Relaxed structures: Mg7MnO8

A uniaxial stress strained Mg7MnO8 along [110]. Positive strain is tensile. The atoms and the rest of the lattice relaxed, so that the only stress is the imposed one.

Mg7MnO8 (P4/mmm), spin-polarized, relaxed in PBEsol (VASP):
{"group": "P4/mmm", "cell": {"a": 4.237, "c": 8.495}, "sites": [["Mg", "1a", 0, 0, 0], ["Mg", "1b", 0, 0, 0.5], ["Mg", "1c", 0.5, 0.5, 0], ["Mg", "4i", 0, 0.5, 0.2483], ["Mn", "1d", 0.5, 0.5, 0.5], ["O", "2e", 0, 0.5, 0.5], ["O", "2f", 0, 0.5, 0], ["O", "2g", 0, 0, 0.2509], ["O", "2h", 0.5, 0.5, 0.2422]]}

Mg7MnO8 (P4/mmm), -1% uniaxial strain along [110], spin-polarized, relaxed in r2SCAN (VASP):
{"group": "Cmmm", "cell": {"a": 5.926, "b": 5.992, "c": 8.496}, "sites": [["Mg", "2a", 0, 0, 0], ["Mg", "2b", 0, 0.5, 0], ["Mg", "2d", 0, 0, 0.5], ["Mg", "8m", 0.25, 0.25, 0.2478], ["Mn", "2c", 0, 0.5, 0.5], ["O", "4e", 0.25, 0.25, 0], ["O", "4f", 0.25, 0.25, 0.5], ["O", "4k", 0, 0, 0.2508], ["O", "4l", 0, 0.5, 0.2413]]}

Mg7MnO8 (P4/mmm), -1% uniaxial strain along [110], spin-polarized, relaxed in PBEsol (VASP):
{"group": "Cmmm", "cell": {"a": 5.932, "b": 5.998, "c": 8.522}, "sites": [["Mg", "2a", 0, 0, 0], ["Mg", "2b", 0, 0.5, 0], ["Mg", "2d", 0, 0, 0.5], ["Mg", "8m", 0.25, 0.25, 0.2482], ["Mn", "2c", 0, 0.5, 0.5], ["O", "4e", 0.25, 0.25, 0], ["O", "4f", 0.25, 0.25, 0.5], ["O", "4k", 0, 0, 0.251], ["O", "4l", 0, 0.5, 0.242]]}

Mg7MnO8 (P4/mmm), -0.5% uniaxial strain along [110], spin-polarized, relaxed in r2SCAN (VASP):
{"group": "Cmmm", "cell": {"a": 5.956, "b": 5.989, "c": 8.483}, "sites": [["Mg", "2a", 0, 0, 0], ["Mg", "2b", 0, 0.5, 0], ["Mg", "2d", 0, 0, 0.5], ["Mg", "8m", 0.25, 0.25, 0.2478], ["Mn", "2c", 0, 0.5, 0.5], ["O", "4e", 0.25, 0.25, 0], ["O", "4f", 0.25, 0.25, 0.5], ["O", "4k", 0, 0, 0.2508], ["O", "4l", 0, 0.5, 0.2414]]}

Mg7MnO8 (P4/mmm), -0.5% uniaxial strain along [110], spin-polarized, relaxed in PBEsol (VASP):
{"group": "Cmmm", "cell": {"a": 5.962, "b": 5.995, "c": 8.508}, "sites": [["Mg", "2a", 0, 0, 0], ["Mg", "2b", 0, 0.5, 0], ["Mg", "2d", 0, 0, 0.5], ["Mg", "8m", 0.25, 0.25, 0.2483], ["Mn", "2c", 0, 0.5, 0.5], ["O", "4e", 0.25, 0.25, 0], ["O", "4f", 0.25, 0.25, 0.5], ["O", "4k", 0, 0, 0.251], ["O", "4l", 0, 0.5, 0.2421]]}

Mg7MnO8 (P4/mmm), +0.5% uniaxial strain along [110], spin-polarized, relaxed in r2SCAN (VASP):
{"group": "Cmmm", "cell": {"a": 5.984, "b": 6.016, "c": 8.457}, "sites": [["Mg", "2a", 0, 0, 0], ["Mg", "2b", 0, 0.5, 0], ["Mg", "2d", 0, 0, 0.5], ["Mg", "8m", 0.25, 0.25, 0.2479], ["Mn", "2c", 0, 0.5, 0.5], ["O", "4e", 0.25, 0.25, 0], ["O", "4f", 0.25, 0.25, 0.5], ["O", "4k", 0, 0, 0.2508], ["O", "4l", 0, 0.5, 0.2415]]}

Mg7MnO8 (P4/mmm), +0.5% uniaxial strain along [110], spin-polarized, relaxed in PBEsol (VASP):
{"group": "Cmmm", "cell": {"a": 5.989, "b": 6.022, "c": 8.481}, "sites": [["Mg", "2a", 0, 0, 0], ["Mg", "2b", 0, 0.5, 0], ["Mg", "2d", 0, 0, 0.5], ["Mg", "8m", 0.25, 0.25, 0.2484], ["Mn", "2c", 0, 0.5, 0.5], ["O", "4e", 0.25, 0.25, 0], ["O", "4f", 0.25, 0.25, 0.5], ["O", "4k", 0, 0, 0.2509], ["O", "4l", 0, 0.5, 0.2423]]}

Mg7MnO8 (P4/mmm), +1% uniaxial strain along [110], spin-polarized, relaxed in r2SCAN (VASP):
{"group": "Cmmm", "cell": {"a": 5.982, "b": 6.046, "c": 8.443}, "sites": [["Mg", "2a", 0, 0, 0], ["Mg", "2b", 0, 0.5, 0], ["Mg", "2d", 0, 0, 0.5], ["Mg", "8m", 0.25, 0.25, 0.248], ["Mn", "2c", 0, 0.5, 0.5], ["O", "4e", 0.25, 0.25, 0], ["O", "4f", 0.25, 0.25, 0.5], ["O", "4k", 0, 0, 0.2507], ["O", "4l", 0, 0.5, 0.2416]]}

Mg7MnO8 (P4/mmm), +1% uniaxial strain along [110], spin-polarized, relaxed in PBEsol (VASP):
{"group": "Cmmm", "cell": {"a": 5.987, "b": 6.052, "c": 8.467}, "sites": [["Mg", "2a", 0, 0, 0], ["Mg", "2b", 0, 0.5, 0], ["Mg", "2d", 0, 0, 0.5], ["Mg", "8m", 0.25, 0.25, 0.2484], ["Mn", "2c", 0, 0.5, 0.5], ["O", "4e", 0.25, 0.25, 0], ["O", "4f", 0.25, 0.25, 0.5], ["O", "4k", 0, 0, 0.2509], ["O", "4l", 0, 0.5, 0.2424]]}

Mg7MnO8 (P4/mmm), +1% uniaxial strain along [110], other dimensions held, spin-polarized, relaxed in r2SCAN (VASP):
{"group": "Cmmm", "cell": {"a": 5.986, "b": 6.046, "c": 8.47}, "sites": [["Mg", "2a", 0, 0, 0], ["Mg", "2b", 0, 0.5, 0], ["Mg", "2d", 0, 0, 0.5], ["Mg", "8m", 0.25, 0.25, 0.2479], ["Mn", "2c", 0, 0.5, 0.5], ["O", "4e", 0.25, 0.25, 0], ["O", "4f", 0.25, 0.25, 0.5], ["O", "4k", 0, 0, 0.2507], ["O", "4l", 0, 0.5, 0.2415]]}

Mg7MnO8 (P4/mmm), +1% uniaxial strain along [110], other dimensions held, spin-polarized, relaxed in PBEsol (VASP):
{"group": "Cmmm", "cell": {"a": 5.992, "b": 6.052, "c": 8.495}, "sites": [["Mg", "2a", 0, 0, 0], ["Mg", "2b", 0, 0.5, 0], ["Mg", "2d", 0, 0, 0.5], ["Mg", "8m", 0.25, 0.25, 0.2484], ["Mn", "2c", 0, 0.5, 0.5], ["O", "4e", 0.25, 0.25, 0], ["O", "4f", 0.25, 0.25, 0.5], ["O", "4k", 0, 0, 0.2509], ["O", "4l", 0, 0.5, 0.2424]]}
